Relaxed structures from a DFT study of Ni substituting for Si at the Σ5 (310)[001] symmetric tilt grain boundary in fluorite NiSi2

They can include metastable forms and reference structures, such as a clean host or a free molecule. Learned potentials proposed many of the starting structures, and made any amorphous part.

A periodic cell (Ni57Si111), relaxed in r2SCAN with the first 26 atoms held:
168
Lattice="5.3861 8.5162 0 -5.3861 8.5162 0 0 0 24.5604" pbc="T T T"
Ni -2.555 5.174 0.981
Ni 2.831 5.174 0.981
Si -3.897 9 1.099
Si 1.489 9.001 1.099
Si -1.43 9.138 1.162
Si 3.956 9.138 1.162
Ni 0.074 2.162 1.95
Ni 0.074 10.678 1.95
Ni -0.148 6.167 22.592
Ni -0.148 14.683 22.592
Si -3.992 10.443 22.722
Si 1.394 10.443 22.722
Si -1.388 10.543 22.737
Si 3.998 10.544 22.737
Si -1.474 4.523 23.595
Si -1.474 13.039 23.595
Si 1.407 4.787 23.678
Ni -2.56 8.873 23.684
Ni 2.826 8.874 23.684
Si 1.407 13.303 23.678
Ni -4.142 7.049 24.383
Si -1.248 7.027 24.362
Ni 1.244 7.049 24.383
Si 4.138 7.027 24.362
Si 0.133 2.947 24.469
Si 0.133 11.463 24.469
Si -3.943 6.652 2.032
Si 1.442 6.651 2.031
Si -1.291 6.661 2.141
Si 4.098 6.66 2.141
Si -1.282 3.992 2.636
Si 1.477 3.995 2.643
Si -1.283 12.509 2.633
Si 1.478 12.511 2.644
Ni -2.595 8.312 3.028
Ni 2.791 8.314 3.023
Ni 0.097 5.721 3.654
Si -3.961 10.018 3.691
Si -1.23 10.016 3.725
Si 1.426 10.02 3.691
Si 4.156 10.016 3.726
Ni 0.1 14.236 3.654
Ni -2.593 11.724 4.507
Ni 2.794 11.721 4.514
Si -3.961 7.414 4.596
Si -1.223 7.438 4.635
Si 1.425 7.415 4.59
Si 4.164 7.44 4.627
Si -1.252 4.878 5.332
Si 1.455 4.88 5.323
Si -1.25 13.393 5.329
Si 1.457 13.396 5.327
Ni 0.122 0.619 5.442
Ni 0.125 9.136 5.445
Si -1.247 2.317 6.222
Si -3.904 10.832 6.22
Si -1.251 10.835 6.213
Si 1.488 10.829 6.228
Ni -2.598 6.563 6.282
Ni 2.79 6.562 6.265
Ni 0.111 4.024 6.998
Ni 0.113 12.537 7
Si -3.934 8.273 7.133
Si -1.233 8.27 7.127
Si 1.46 8.27 7.126
Si 4.157 8.261 7.123
Si -1.229 5.682 7.93
Si 1.434 5.699 7.92
Ni 2.849 9.942 7.95
Ni -2.556 9.954 7.936
Si -1.228 14.208 7.915
Si 1.437 14.205 7.936
Si -1.196 3.149 8.738
Si 1.481 3.168 8.694
Si -1.223 11.684 8.718
Si 1.484 11.666 8.692
Ni 0.084 7.395 8.788
Ni 0.082 15.905 8.795
Ni -2.564 4.797 9.57
Ni 2.815 4.839 9.556
Si -3.922 9.082 9.642
Si 1.465 9.092 9.624
Si -1.273 9.12 9.804
Si 4.144 9.133 9.854
Ni 0.219 2.348 10.326
Ni 0.177 10.873 10.303
Si -3.94 6.488 10.469
Si 1.434 6.513 10.478
Si -1.347 6.577 10.46
Si 4.035 6.597 10.471
Si 1.529 4.008 11.305
Si 1.518 12.5 11.321
Si -1.35 3.694 11.432
Ni -2.756 8.134 11.415
Ni 2.617 8.188 11.449
Si -1.346 12.285 11.39
Ni -1.24 10.018 12.09
Si 1.215 10.007 12.1
Si -3.874 10.114 12.103
Si -0.072 5.553 12.195
Ni 4.346 9.958 12.2
Si -0.05 14.111 12.202
Ni -2.727 11.928 13.225
Ni 2.578 11.834 13.264
Si -1.467 8.032 13.37
Si 3.929 8.032 13.425
Si 1.414 7.904 13.46
Si -4.014 8.034 13.488
Ni -0.06 6.322 14.234
Ni -0.06 14.854 14.248
Ni 0.995 1.706 14.269
Si -1.522 10.388 14.319
Si 1.299 10.369 14.428
Si 4.022 10.408 14.369
Si 1.276 4.359 14.869
Si -1.491 4.53 14.935
Si -1.472 13.031 14.915
Si 1.293 13.038 14.917
Ni -2.701 8.67 15.284
Ni 2.61 8.718 15.301
Ni -0.085 11.306 15.928
Ni -0.17 2.894 16.041
Si -4.124 7.037 15.987
Si -1.401 6.989 15.971
Si 1.255 6.983 15.981
Si 3.97 7.012 15.957
Si -4.171 9.651 16.713
Ni -2.8 5.32 16.809
Ni 2.616 5.301 16.778
Si -1.408 9.608 16.851
Si 1.239 9.59 16.904
Si 3.96 9.646 16.874
Si 1.259 3.653 17.614
Si -1.437 12.155 17.582
Si 1.26 12.152 17.602
Si -1.47 3.666 17.666
Ni -0.091 7.885 17.716
Ni -0.108 16.443 17.682
Si -1.462 6.2 18.493
Si 1.28 6.187 18.479
Ni -2.774 10.476 18.506
Si -1.453 14.727 18.474
Si 1.251 14.741 18.479
Ni 2.594 10.473 18.57
Ni -0.085 4.515 19.316
Si -4.129 8.786 19.333
Ni -0.094 13.019 19.273
Si -1.438 8.774 19.374
Si 1.255 8.758 19.394
Si 3.96 8.774 19.383
Si -1.407 2.827 20.196
Si 1.266 2.833 20.174
Ni -2.818 7.093 20.199
Ni 2.588 7.08 20.202
Si -1.413 11.337 20.177
Si 1.245 11.355 20.201
Ni -0.039 1.129 21.044
Si -1.455 5.377 20.978
Si 1.255 5.358 21.003
Si -1.446 13.879 20.967
Si 1.244 13.875 20.986
Ni -0.058 9.641 21.052
Ni -2.772 12.212 21.833
Ni 2.606 12.222 21.839
Si -1.427 7.941 21.872
Si 3.972 7.947 21.871
Si -4.083 7.916 22.077
Si 1.304 7.908 22.076

A periodic cell (Ni57Si111), relaxed in r2SCAN with the first 26 atoms held:
168
Lattice="5.3861 8.5162 0 -5.3861 8.5162 0 0 0 24.5604" pbc="T T T"
Ni -2.555 5.174 0.981
Ni 2.831 5.174 0.981
Si -3.897 9 1.099
Si 1.489 9.001 1.099
Si -1.43 9.138 1.162
Si 3.956 9.138 1.162
Ni 0.074 2.162 1.95
Ni 0.074 10.678 1.95
Ni -0.148 6.167 22.592
Ni -0.148 14.683 22.592
Si -3.992 10.443 22.722
Si 1.394 10.443 22.722
Si -1.388 10.543 22.737
Si 3.998 10.544 22.737
Si -1.474 4.523 23.595
Si -1.474 13.039 23.595
Si 1.407 4.787 23.678
Ni -2.56 8.873 23.684
Ni 2.826 8.874 23.684
Si 1.407 13.303 23.678
Ni -4.142 7.049 24.383
Si -1.248 7.027 24.362
Ni 1.244 7.049 24.383
Si 4.138 7.027 24.362
Si 0.133 2.947 24.469
Si 0.133 11.463 24.469
Si -3.949 6.647 2.03
Si 1.436 6.644 2.031
Si -1.298 6.659 2.143
Si 4.091 6.659 2.14
Si -1.287 3.985 2.626
Si 1.472 3.99 2.644
Si -1.293 12.504 2.637
Si 1.476 12.509 2.639
Ni -2.609 8.312 3.023
Ni 2.781 8.313 3.015
Ni 0.086 5.705 3.649
Si -3.971 10.018 3.703
Si -1.246 10.015 3.723
Si 1.413 10.008 3.694
Si 4.153 10.009 3.72
Ni 0.091 14.232 3.652
Ni -2.608 11.718 4.516
Ni 2.794 11.711 4.491
Si -3.973 7.412 4.592
Si -1.241 7.422 4.625
Si 1.403 7.409 4.572
Si 4.154 7.441 4.618
Si -1.262 4.865 5.333
Si 1.434 4.867 5.335
Si -1.259 13.386 5.323
Si 1.461 13.381 5.308
Ni 0.108 0.618 5.443
Ni 0.095 9.114 5.436
Si -1.273 2.31 6.221
Ni 2.765 6.568 6.237
Si -1.268 10.819 6.22
Si 1.474 10.806 6.195
Ni -2.61 6.551 6.266
Si -3.918 10.833 6.257
Ni 0.082 4.013 7.016
Ni 0.133 12.504 6.963
Si -1.254 8.249 7.134
Si 1.416 8.242 7.126
Si -3.941 8.265 7.118
Si 4.126 8.257 7.112
Si -1.205 14.187 7.832
Si -1.255 5.676 7.939
Si 1.41 5.691 7.905
Ni 2.783 9.931 7.927
Si 1.433 14.182 7.916
Ni -2.569 9.941 7.955
Si -1.247 3.142 8.73
Si -1.197 11.651 8.701
Si 1.455 11.666 8.711
Ni 0.071 15.871 8.747
Si 1.437 3.166 8.805
Ni 0.052 7.363 8.807
Ni 2.887 4.833 9.407
Ni -2.589 4.821 9.583
Si -3.972 9.042 9.599
Si 1.407 9.051 9.616
Si 4.045 9.048 9.788
Si -1.285 9.122 9.817
Ni 0.068 2.189 10.29
Ni 0.165 10.867 10.346
Si 4.014 6.556 10.41
Si 1.441 6.321 10.476
Si -3.979 6.504 10.476
Si -1.354 6.574 10.534
Ni 1.435 4.029 11.186
Si 1.5 12.523 11.33
Si -1.31 3.713 11.376
Ni 2.559 8.078 11.394
Ni -2.797 8.178 11.418
Si -1.6 12.278 11.366
Si -3.782 10.305 11.941
Si 1.406 10.044 12.038
Ni 3.91 10.02 12.053
Ni -1.307 10.052 12.098
Si -0.014 5.477 12.206
Si -0.151 14.041 12.178
Ni 2.588 11.896 13.291
Si 1.398 7.9 13.415
Si -4.014 8.001 13.4
Si 3.895 8.039 13.365
Si -1.496 8.058 13.386
Ni -2.791 11.931 13.404
Ni -0.087 6.365 14.238
Ni -0.07 14.882 14.214
Si -4.146 10.348 14.339
Si -1.432 10.396 14.329
Si 3.968 10.371 14.286
Si 1.276 10.373 14.389
Si -1.464 4.54 14.914
Si 1.298 13.061 14.899
Si 1.284 4.555 14.95
Si -1.452 13.06 14.955
Ni -2.79 8.738 15.294
Ni 2.601 8.725 15.283
Ni -0.088 2.818 15.917
Ni -0.065 11.33 15.94
Si -4.135 7.024 15.971
Si -1.428 7.033 15.962
Si 1.243 7.023 15.989
Si 3.974 7.028 15.951
Ni -2.776 5.321 16.782
Ni 2.617 5.334 16.804
Si 3.976 9.631 16.847
Si -4.146 9.625 16.885
Si -1.41 9.632 16.853
Si 1.251 9.609 16.898
Si -1.433 3.652 17.591
Si 1.274 3.65 17.589
Si -1.429 12.173 17.597
Si 1.283 12.164 17.605
Ni -0.103 7.912 17.707
Ni -0.099 16.428 17.697
Si -1.458 6.211 18.483
Si 1.275 6.219 18.489
Ni -2.759 10.489 18.539
Ni 2.632 10.481 18.544
Si -1.452 14.734 18.496
Si 1.274 14.731 18.476
Ni -0.081 4.507 19.265
Ni -0.079 13.025 19.273
Si -4.12 8.777 19.372
Si -1.427 8.779 19.389
Si 1.266 8.775 19.381
Si 3.965 8.774 19.389
Si -1.397 2.832 20.192
Si 1.267 2.844 20.188
Ni -2.805 7.091 20.201
Ni 2.582 7.094 20.212
Si -1.4 11.351 20.192
Si 1.268 11.359 20.188
Ni -0.037 1.132 21.048
Si -1.443 5.369 20.962
Si 1.249 5.36 20.99
Ni -0.041 9.651 21.049
Si -1.444 13.885 20.967
Si 1.251 13.877 20.992
Ni -2.774 12.222 21.838
Ni 2.614 12.221 21.836
Si -1.416 7.948 21.874
Si 3.973 7.951 21.877
Si -4.078 7.911 22.082
Si 1.307 7.913 22.084

A periodic cell (Ni57Si111), relaxed in r2SCAN with the first 26 atoms held:
168
Lattice="5.3861 8.5162 0 -5.3861 8.5162 0 0 0 24.5604" pbc="T T T"
Ni -2.555 5.174 0.981
Ni 2.831 5.174 0.981
Si -3.897 9 1.099
Si 1.489 9.001 1.099
Si -1.43 9.138 1.162
Si 3.956 9.138 1.162
Ni 0.074 2.162 1.95
Ni 0.074 10.678 1.95
Ni -0.148 6.167 22.592
Ni -0.148 14.683 22.592
Si -3.992 10.443 22.722
Si 1.394 10.443 22.722
Si -1.388 10.543 22.737
Si 3.998 10.544 22.737
Si -1.474 4.523 23.595
Si -1.474 13.039 23.595
Si 1.407 4.787 23.678
Ni -2.56 8.873 23.684
Ni 2.826 8.874 23.684
Si 1.407 13.303 23.678
Ni -4.142 7.049 24.383
Si -1.248 7.027 24.362
Ni 1.244 7.049 24.383
Si 4.138 7.027 24.362
Si 0.133 2.947 24.469
Si 0.133 11.463 24.469
Si -3.955 6.644 2.031
Si 1.433 6.644 2.032
Si -1.296 6.661 2.142
Si 4.089 6.659 2.138
Si -1.284 3.987 2.635
Si 1.468 4 2.65
Si -1.297 12.502 2.632
Si 1.472 12.506 2.647
Ni -2.613 8.31 3.023
Ni 2.781 8.302 3.019
Ni 0.075 14.222 3.646
Ni 0.086 5.714 3.657
Si -3.974 10.015 3.699
Si -1.251 10.025 3.706
Si 1.423 10.013 3.678
Si 4.146 10.005 3.718
Ni -2.613 11.727 4.509
Ni 2.796 11.704 4.498
Si -3.995 7.406 4.578
Si -1.244 7.427 4.622
Si 1.413 7.407 4.594
Si 4.137 7.425 4.635
Si -1.27 4.871 5.332
Si -1.267 13.39 5.342
Si 1.445 13.369 5.298
Ni 0.094 0.61 5.436
Si 1.436 4.883 5.361
Ni 0.106 9.143 5.396
Si -1.267 2.309 6.232
Si 1.444 2.324 6.212
Ni -2.652 6.539 6.246
Si -1.265 10.827 6.201
Si 1.49 10.803 6.219
Ni 2.763 6.555 6.286
Ni 0.078 4.029 7.009
Si -1.3 8.276 7.039
Ni 0.135 12.512 6.975
Si -3.975 8.244 7.118
Si 1.429 8.276 7.107
Si 4.125 8.252 7.132
Si -1.265 5.688 7.907
Ni -2.603 9.935 7.898
Si -1.225 14.177 7.9
Si 1.415 14.2 7.941
Ni 2.821 9.929 7.964
Si 1.412 5.723 8.062
Si -1.228 3.16 8.746
Si 1.452 3.153 8.678
Ni -0.043 7.47 8.657
Si -1.171 11.594 8.678
Si 1.483 11.657 8.707
Ni 0.038 15.898 8.8
Ni 2.921 4.676 9.489
Ni -2.573 4.825 9.582
Si -3.964 9.089 9.598
Si 1.448 8.906 9.66
Si -1.297 9.132 9.771
Si 4.108 9.123 9.852
Ni 0.181 2.378 10.333
Ni 0.206 10.812 10.31
Ni 1.369 6.407 10.391
Si -1.259 6.605 10.4
Si 3.814 6.561 10.44
Si -3.958 6.496 10.464
Si 1.554 4.125 11.241
Si 1.501 12.503 11.315
Ni -2.765 8.159 11.389
Si -1.355 12.228 11.371
Si -1.342 3.791 11.476
Ni 2.661 8.238 11.49
Si -3.976 10.096 12.032
Si -0.007 5.647 12.14
Ni -1.218 9.994 12.104
Si 1.304 10.017 12.081
Si -0.136 14.123 12.141
Ni 4.249 10.027 12.16
Ni -2.784 11.87 13.245
Ni 2.561 11.868 13.28
Si -3.949 7.914 13.395
Si 1.45 7.875 13.411
Si -1.458 8.018 13.357
Si 3.936 8.052 13.408
Ni -0.06 6.354 14.239
Ni -0.048 14.868 14.218
Si -1.408 10.39 14.307
Si 3.959 10.407 14.338
Si -4.106 10.385 14.379
Si 1.288 10.369 14.419
Si -1.461 4.529 14.917
Si 1.308 4.53 14.879
Si -1.45 13.04 14.908
Si 1.302 13.047 14.913
Ni -2.777 8.729 15.271
Ni 2.612 8.726 15.304
Ni -0.065 2.809 15.939
Si 3.986 7.02 15.948
Ni -0.075 11.323 15.944
Si -4.125 7.018 15.98
Si -1.408 7.026 15.961
Si 1.253 7.021 15.991
Ni -2.766 5.318 16.787
Ni 2.624 5.317 16.771
Si -1.407 9.621 16.85
Si -4.13 9.605 16.891
Si 1.253 9.606 16.908
Si 3.988 9.627 16.864
Si 1.286 3.649 17.599
Si -1.42 3.655 17.6
Si -1.427 12.166 17.599
Si 1.281 12.165 17.605
Ni -0.099 7.908 17.711
Ni -0.09 16.419 17.7
Si -1.451 6.208 18.489
Si 1.284 6.209 18.474
Ni -2.753 10.477 18.541
Ni 2.637 10.486 18.547
Si -1.449 14.722 18.482
Si 1.281 14.723 18.482
Ni -0.07 4.509 19.274
Ni -0.078 13.022 19.276
Si -4.116 8.771 19.379
Si -1.42 8.773 19.394
Si 1.269 8.776 19.383
Si 3.97 8.773 19.387
Si -1.393 2.835 20.195
Si 1.272 2.84 20.187
Ni -2.802 7.087 20.206
Ni 2.587 7.088 20.199
Si -1.397 11.346 20.192
Si 1.271 11.357 20.191
Ni -0.037 1.131 21.049
Si -1.439 5.367 20.965
Si 1.254 5.361 20.993
Si -1.441 13.883 20.965
Si 1.251 13.875 20.994
Ni -0.037 9.648 21.052
Ni -2.772 12.22 21.836
Ni 2.616 12.221 21.838
Si -1.414 7.948 21.876
Si 3.972 7.948 21.874
Si -4.077 7.909 22.083
Si 1.31 7.909 22.081

A periodic cell (Ni57Si111), relaxed in r2SCAN with the first 26 atoms held:
168
Lattice="5.3861 8.5162 0 -5.3861 8.5162 0 0 0 24.5604" pbc="T T T"
Ni -2.555 5.174 0.981
Ni 2.831 5.174 0.981
Si -3.897 9 1.099
Si 1.489 9.001 1.099
Si -1.43 9.138 1.162
Si 3.956 9.138 1.162
Ni 0.074 2.162 1.95
Ni 0.074 10.678 1.95
Ni -0.148 6.167 22.592
Ni -0.148 14.683 22.592
Si -3.992 10.443 22.722
Si 1.394 10.443 22.722
Si -1.388 10.543 22.737
Si 3.998 10.544 22.737
Si -1.474 4.523 23.595
Si -1.474 13.039 23.595
Si 1.407 4.787 23.678
Ni -2.56 8.873 23.684
Ni 2.826 8.874 23.684
Si 1.407 13.303 23.678
Ni -4.142 7.049 24.383
Si -1.248 7.027 24.362
Ni 1.244 7.049 24.383
Si 4.138 7.027 24.362
Si 0.133 2.947 24.469
Si 0.133 11.463 24.469
Si -3.944 6.65 2.031
Si 1.446 6.653 2.032
Si -1.287 6.66 2.14
Si 4.095 6.662 2.142
Si -1.281 3.998 2.627
Si 1.478 3.997 2.644
Si -1.282 12.511 2.635
Si 1.476 12.516 2.635
Ni -2.596 8.313 3.021
Ni 2.791 8.315 3.028
Ni 0.104 5.723 3.652
Si -3.956 10.024 3.687
Si -1.234 10.019 3.724
Si 1.426 10.023 3.688
Si 4.155 10.021 3.721
Ni 0.097 14.239 3.654
Ni -2.592 11.726 4.515
Ni 2.791 11.735 4.493
Si -3.96 7.416 4.589
Si -1.221 7.442 4.625
Si 1.424 7.418 4.594
Si 4.164 7.441 4.632
Si -1.247 4.881 5.324
Si 1.458 4.886 5.329
Si -1.253 13.401 5.333
Si 1.455 13.401 5.324
Ni 0.128 0.626 5.434
Ni 0.119 9.141 5.44
Si -1.245 2.334 6.191
Si -3.901 10.835 6.227
Si -1.246 10.843 6.223
Si 1.478 10.849 6.202
Ni -2.59 6.561 6.264
Ni 2.789 6.569 6.281
Ni 0.112 4.028 7
Ni 0.11 12.552 7.005
Si -3.915 8.279 7.111
Si -1.233 8.266 7.122
Si 1.45 8.275 7.122
Si 4.158 8.279 7.117
Si -1.233 5.693 7.926
Si 1.435 5.697 7.938
Ni -2.54 9.952 7.947
Ni 2.834 9.976 7.891
Si -1.23 14.213 7.934
Si 1.446 14.218 7.924
Si -1.226 3.174 8.719
Si 1.484 3.165 8.696
Si -1.208 11.68 8.736
Si 1.483 11.685 8.691
Ni 0.075 7.39 8.795
Ni 0.108 15.925 8.762
Ni -2.574 4.83 9.577
Ni 2.813 4.816 9.576
Si -3.918 9.104 9.627
Si 1.46 9.103 9.569
Si 4.141 9.155 9.747
Si -1.253 9.125 9.848
Ni 0.174 2.381 10.307
Ni 0.203 10.872 10.317
Si 4.06 6.588 10.422
Si -3.958 6.507 10.47
Si 1.455 6.533 10.496
Si -1.346 6.584 10.482
Si 1.507 4.008 11.326
Ni 2.712 8.198 11.272
Si 1.511 12.51 11.328
Si -1.344 3.806 11.439
Ni -2.778 8.169 11.448
Si -1.35 12.189 11.443
Si 1.499 10.007 12.018
Si -4.195 9.996 12.096
Ni 4.142 10.054 12.1
Si -0.007 5.678 12.246
Ni -0.984 9.879 12.201
Si -0.101 14.08 12.182
Ni -2.817 11.799 13.251
Ni 2.548 11.852 13.276
Si -3.966 7.89 13.448
Si -1.404 7.952 13.42
Si 3.644 8.02 13.358
Ni 1.017 8.21 13.392
Ni -0.117 14.873 14.214
Ni -0.195 6.171 14.348
Si -1.445 10.36 14.347
Si 3.949 10.377 14.31
Si -4.113 10.342 14.426
Si 1.214 10.307 14.38
Si 1.27 4.483 14.924
Si -1.494 13.031 14.904
Si 1.254 13.014 14.908
Si -1.534 4.435 14.972
Ni -2.781 8.699 15.303
Ni 2.608 8.748 15.314
Si 1.22 7.048 15.87
Si 3.937 7.027 15.948
Ni -0.111 11.326 15.944
Ni -0.089 2.742 15.966
Si -4.168 6.992 15.978
Si -1.461 6.978 16.002
Ni -2.835 5.283 16.814
Ni 2.598 5.317 16.766
Si -4.146 9.571 16.916
Si -1.422 9.616 16.863
Si 1.231 9.608 16.894
Si 3.963 9.586 16.875
Si -1.45 3.634 17.597
Si 1.264 3.642 17.592
Si 1.233 12.133 17.625
Si -1.452 12.166 17.604
Ni -0.111 7.904 17.694
Ni -0.109 16.39 17.716
Si 1.263 6.211 18.445
Si -1.473 6.196 18.479
Ni -2.77 10.476 18.548
Si -1.473 14.701 18.48
Si 1.248 14.698 18.504
Ni 2.617 10.472 18.552
Ni -0.092 4.502 19.267
Ni -0.109 13 19.3
Si -4.131 8.761 19.382
Si -1.427 8.767 19.391
Si 1.253 8.759 19.373
Si 3.954 8.763 19.39
Si -1.406 2.825 20.192
Si 1.257 2.84 20.19
Ni -2.808 7.082 20.203
Ni 2.574 7.079 20.195
Si -1.417 11.329 20.204
Si 1.257 11.347 20.199
Si -1.445 5.364 20.966
Si 1.24 5.356 20.98
Si -1.457 13.881 20.975
Si 1.24 13.868 20.994
Ni -0.045 1.126 21.051
Ni -0.043 9.636 21.055
Ni -2.785 12.219 21.844
Ni 2.611 12.22 21.838
Si -1.422 7.94 21.876
Si 3.962 7.94 21.872
Si -4.08 7.91 22.084
Si 1.306 7.907 22.081

A periodic cell (Ni57Si111), relaxed in r2SCAN with the first 26 atoms held:
168
Lattice="5.3861 8.5162 0 -5.3861 8.5162 0 0 0 24.5604" pbc="T T T"
Ni -2.555 5.174 0.981
Ni 2.831 5.174 0.981
Si -3.897 9 1.099
Si 1.489 9.001 1.099
Si -1.43 9.138 1.162
Si 3.956 9.138 1.162
Ni 0.074 2.162 1.95
Ni 0.074 10.678 1.95
Ni -0.148 6.167 22.592
Ni -0.148 14.683 22.592
Si -3.992 10.443 22.722
Si 1.394 10.443 22.722
Si -1.388 10.543 22.737
Si 3.998 10.544 22.737
Si -1.474 4.523 23.595
Si -1.474 13.039 23.595
Si 1.407 4.787 23.678
Ni -2.56 8.873 23.684
Ni 2.826 8.874 23.684
Si 1.407 13.303 23.678
Ni -4.142 7.049 24.383
Si -1.248 7.027 24.362
Ni 1.244 7.049 24.383
Si 4.138 7.027 24.362
Si 0.133 2.947 24.469
Si 0.133 11.463 24.469
Si -3.947 6.647 2.033
Si 1.445 6.65 2.024
Si -1.3 6.67 2.133
Si 4.098 6.653 2.137
Si -1.291 3.986 2.628
Si -1.29 12.503 2.643
Si 1.464 12.51 2.63
Si 1.476 3.988 2.651
Ni -2.609 8.32 3.021
Ni 2.798 8.3 3.018
Ni 0.091 5.719 3.619
Si -3.968 10.029 3.728
Si -1.236 10.013 3.727
Si 1.421 9.998 3.672
Si 4.149 10.013 3.722
Ni 0.091 14.231 3.65
Ni -2.598 11.715 4.517
Ni 2.756 11.707 4.469
Si -3.984 7.428 4.585
Si -1.23 7.429 4.613
Si 1.433 7.386 4.582
Si 4.16 7.434 4.636
Si -1.298 4.881 5.264
Si 1.442 4.873 5.311
Si -1.259 13.383 5.332
Si 1.442 13.379 5.314
Ni 0.109 0.634 5.441
Ni 0.14 9.108 5.412
Si -1.278 2.325 6.191
Ni -2.627 6.554 6.234
Si -1.24 10.818 6.203
Si 1.47 10.819 6.208
Ni 2.785 6.538 6.272
Si 1.482 2.358 6.359
Ni 0.002 4.077 6.885
Ni 0.104 12.532 6.995
Si -1.198 8.202 7.091
Si 1.458 8.231 7.119
Si -3.921 8.285 7.102
Si 4.143 8.264 7.112
Si -1.249 5.694 7.899
Ni -2.44 9.843 7.9
Ni 2.823 9.95 7.918
Si -1.206 14.219 7.916
Si 1.43 14.216 7.91
Si 1.448 5.53 7.953
Ni 1.485 3.179 8.649
Si -1.114 3.178 8.681
Si -1.328 11.677 8.708
Si 1.473 11.674 8.681
Ni 0.106 7.349 8.775
Ni 0.103 15.952 8.769
Ni -2.577 4.818 9.547
Si -3.915 9.236 9.537
Ni 2.934 4.915 9.619
Si 1.436 9.083 9.587
Si -1.255 9.107 9.797
Si 4.074 9.115 9.792
Ni 0.171 10.873 10.3
Ni 0.06 2.293 10.368
Si -3.95 6.52 10.434
Si 1.449 6.481 10.449
Si -1.35 6.586 10.444
Si 4.071 6.65 10.459
Si 1.507 3.93 11.12
Si 1.495 12.531 11.285
Si -1.401 3.742 11.396
Ni -2.793 8.187 11.388
Ni 2.582 8.17 11.415
Si -1.355 12.257 11.401
Si -4.15 10.003 12.077
Ni -1.18 9.986 12.108
Si 1.306 10.036 12.061
Si -0.047 5.529 12.161
Ni 4.126 9.991 12.158
Si -0.076 14.103 12.196
Ni -2.834 11.847 13.198
Ni 2.553 11.879 13.264
Si -3.936 7.898 13.425
Si 1.425 7.904 13.425
Si -1.469 8.029 13.365
Si 3.902 8.034 13.387
Ni -0.056 6.341 14.213
Ni -0.06 14.882 14.238
Si -1.437 10.397 14.297
Si 3.942 10.404 14.332
Si -4.077 10.377 14.41
Si 1.279 10.377 14.405
Si -1.464 4.526 14.912
Si 1.304 4.519 14.89
Si -1.474 13.041 14.895
Si 1.293 13.048 14.915
Ni -2.766 8.725 15.296
Ni 2.595 8.727 15.299
Ni -0.072 2.8 15.932
Ni -0.093 11.323 15.927
Si -4.129 7.024 15.997
Si -1.402 7.017 15.955
Si 1.246 7.011 15.987
Si 3.975 7.027 15.966
Ni -2.766 5.315 16.781
Ni 2.617 5.312 16.774
Si -4.135 9.601 16.9
Si -1.402 9.621 16.862
Si 1.238 9.606 16.901
Si 3.981 9.621 16.859
Si -1.425 3.647 17.598
Si 1.278 3.643 17.601
Si -1.432 12.163 17.6
Si 1.274 12.162 17.594
Ni -0.097 7.897 17.71
Ni -0.097 16.42 17.711
Si -1.455 6.203 18.49
Si 1.28 6.203 18.479
Ni -2.758 10.477 18.544
Ni 2.626 10.48 18.538
Si -1.454 14.719 18.485
Si 1.28 14.722 18.482
Ni -0.077 4.503 19.274
Ni -0.077 13.019 19.271
Si -4.12 8.771 19.386
Si -1.422 8.769 19.391
Si 1.267 8.769 19.383
Si 3.963 8.773 19.392
Si -1.401 2.83 20.192
Si 1.268 2.838 20.191
Ni -2.805 7.086 20.205
Ni 2.584 7.085 20.203
Si -1.398 11.346 20.193
Si 1.269 11.355 20.189
Si -1.441 5.366 20.966
Si 1.25 5.357 20.993
Si -1.44 13.882 20.965
Si 1.249 13.873 20.993
Ni -0.041 1.132 21.052
Ni -0.039 9.647 21.051
Ni -2.771 12.22 21.836
Ni 2.613 12.221 21.837
Si -1.415 7.946 21.876
Si 3.971 7.947 21.876
Si -4.078 7.91 22.083
Si 1.308 7.909 22.082
